Relaxed structures from a DFT study of one In atom on free-standing monolayer 1H-MoTe2 with two Te vacancies, one in each face and as close as they can be

They can include metastable forms and reference structures, such as a clean host or a free molecule. Learned potentials proposed many of the starting structures, and made any amorphous part.

A slab (InMo21Te40, net moment 1 μB), relaxed in r2SCAN+rVV10:
62
Lattice="15.928 3.0653 0 -10.6187 12.2614 0 0 0 18" pbc="T T F"
Te -1.671 2.894 6.702
Te 1.726 2.963 6.678
Te 5.315 3.061 6.656
Te 8.912 3.07 6.677
Te 12.593 3.07 6.707
Te -3.528 6.091 6.682
Te 0.001 6.11 6.659
Te 3.534 6.103 6.669
Te 7.095 6.132 6.663
Te 10.655 6.121 6.663
Te -5.35 9.21 6.66
Te -1.782 9.197 6.671
Te 1.779 9.209 6.674
Te 5.301 9.205 6.654
Te 8.821 9.233 6.675
Te -7.262 12.295 6.705
Te -3.581 12.271 6.677
Te 0.007 12.272 6.66
Te 3.589 12.348 6.672
Te 6.941 12.409 6.712
Mo 1.394 0.936 8.457
Mo 5.244 1.047 8.456
Mo 14.596 3.837 8.482
Mo 3.537 4.041 8.456
Mo 0.017 4.065 8.467
Mo 7.099 4.084 8.455
Mo 10.711 4.098 8.463
Mo -1.757 7.138 8.459
Mo 1.765 7.142 8.458
Mo 12.43 7.079 8.463
Mo -5.315 7.165 8.457
Mo 5.31 7.152 8.455
Mo 8.867 7.159 8.457
Mo -7.123 10.241 8.46
Mo -3.574 10.216 8.457
Mo 0 10.233 8.459
Mo 3.567 10.247 8.457
Mo 7.017 10.262 8.456
Mo -1.766 13.276 8.459
Mo 1.79 13.276 8.467
Mo 5.168 13.655 8.459
Te -1.679 2.916 10.23
Te 1.73 2.972 10.242
Te 8.903 3.071 10.239
Te 12.568 3.064 10.227
Te -3.531 6.097 10.237
Te 3.536 6.104 10.242
Te 7.093 6.132 10.247
Te -1.783 9.197 10.244
Te 1.78 9.208 10.242
Te 8.82 9.231 10.237
Te -7.257 12.3 10.202
Te -3.582 12.271 10.239
Te 3.585 12.339 10.25
Te 6.944 12.402 10.198
Te 5.319 3.064 10.254
Te 0.002 6.119 10.262
Te 10.645 6.127 10.258
Te -5.347 9.208 10.256
Te 5.302 9.198 10.257
Te -0.001 12.267 10.262
In 15.909 3.066 11.346

A slab (InMo21Te40, net moment 1 μB), relaxed in r2SCAN+rVV10:
62
Lattice="15.928 3.0653 0 -10.6187 12.2614 0 0 0 18" pbc="T T F"
Te 1.698 2.867 6.706
Te -1.694 2.961 6.671
Te 5.31 3.022 6.662
Te 8.921 3.054 6.674
Te 12.611 3.093 6.71
Te -3.507 6.098 6.673
Te 0.031 6.101 6.659
Te 3.538 6.056 6.676
Te 7.098 6.099 6.662
Te 10.656 6.117 6.653
Te -5.302 9.188 6.659
Te -1.737 9.188 6.67
Te 1.825 9.209 6.675
Te 5.329 9.176 6.656
Te 8.853 9.198 6.668
Te -7.249 12.244 6.7
Te -3.552 12.254 6.68
Te 0.059 12.272 6.659
Te 7.038 12.335 6.677
Te 3.686 12.386 6.704
Mo 1.363 0.747 8.481
Mo 3.529 3.984 8.461
Mo 14.574 4.003 8.458
Mo 0.009 4.055 8.466
Mo 7.102 4.051 8.456
Mo 10.714 4.101 8.455
Mo -5.29 7.145 8.457
Mo -1.73 7.127 8.458
Mo 1.788 7.135 8.457
Mo 5.322 7.119 8.454
Mo 8.873 7.135 8.454
Mo 12.426 7.097 8.456
Mo -7.081 10.198 8.466
Mo -3.532 10.197 8.458
Mo 0.042 10.231 8.456
Mo 3.619 10.244 8.455
Mo 7.066 10.227 8.455
Mo -5.367 13.267 8.461
Mo -1.73 13.265 8.456
Mo 1.839 13.293 8.459
Mo 5.448 13.637 8.456
Te 1.705 2.892 10.225
Te -1.699 2.968 10.248
Te 8.919 3.055 10.236
Te 12.603 3.094 10.198
Te -3.508 6.098 10.241
Te 3.543 6.064 10.237
Te 7.099 6.101 10.245
Te -1.736 9.189 10.243
Te 1.825 9.211 10.238
Te 8.853 9.195 10.241
Te -7.227 12.241 10.23
Te -3.547 12.253 10.236
Te 7.044 12.327 10.241
Te 3.687 12.379 10.202
Te 5.319 3.027 10.257
Te 0.031 6.11 10.261
Te 10.65 6.119 10.256
Te -5.294 9.183 10.26
Te 5.329 9.171 10.253
Te 0.055 12.271 10.255
In -10.58 12.256 11.347

A slab (InMo21Te40, net moment 1 μB), relaxed in r2SCAN+rVV10:
62
Lattice="15.928 3.0653 0 -10.6187 12.2614 0 0 0 18" pbc="T T F"
Te 12.299 2.948 7.106
Te 3.556 6.343 7.104
Te -3.429 12.137 7.106
Te 3.387 12.304 7.083
Te 8.793 3.045 7.216
Te 1.757 3.268 7.17
Te -3.519 5.985 7.223
Te 10.612 6.087 7.213
Te 0.002 6.162 7.169
Te 7.054 6.152 7.218
Te -5.254 9.094 7.15
Te -1.781 9.107 7.2
Te 1.744 9.238 7.207
Te 5.296 9.32 7.204
Te 8.794 9.258 7.241
Te -6.951 12.132 7.207
Te -0.072 12.205 7.186
Te -1.663 2.735 7.293
Te 5.199 3.01 7.291
Te 6.844 12.559 7.312
In 0.901 0.488 8.997
Mo 3.2 1.877 8.999
Mo 14.023 3.504 9
Mo 10.599 4.031 9
Mo 7.036 4.089 9
Mo -0.02 4.182 9
Mo 3.47 4.483 9
Mo 12.423 6.984 9
Mo -5.27 7.11 9
Mo -1.758 7.075 9
Mo 1.777 7.198 9
Mo 5.289 7.247 9
Mo 8.833 7.157 9
Mo -6.945 10.074 9
Mo -3.519 10.157 9
Mo -0.053 10.189 9
Mo 3.497 10.305 9
Mo 6.991 10.364 9
Mo -5.046 13.027 9
Mo -1.805 13.228 9
Mo 1.656 13.225 9
Mo 4.701 13.498 9
Te -1.663 2.735 10.707
Te 5.199 3.01 10.709
Te 6.844 12.56 10.688
Te 8.793 3.044 10.784
Te 1.757 3.267 10.829
Te -3.519 5.985 10.777
Te 10.612 6.087 10.788
Te 0.002 6.162 10.831
Te 7.054 6.152 10.783
Te -5.254 9.094 10.85
Te -1.781 9.107 10.8
Te 1.744 9.238 10.793
Te 5.296 9.32 10.796
Te 8.794 9.258 10.759
Te -6.952 12.133 10.792
Te -0.072 12.205 10.814
Te 12.299 2.947 10.896
Te 3.556 6.343 10.896
Te -3.43 12.137 10.894
Te 3.387 12.304 10.917
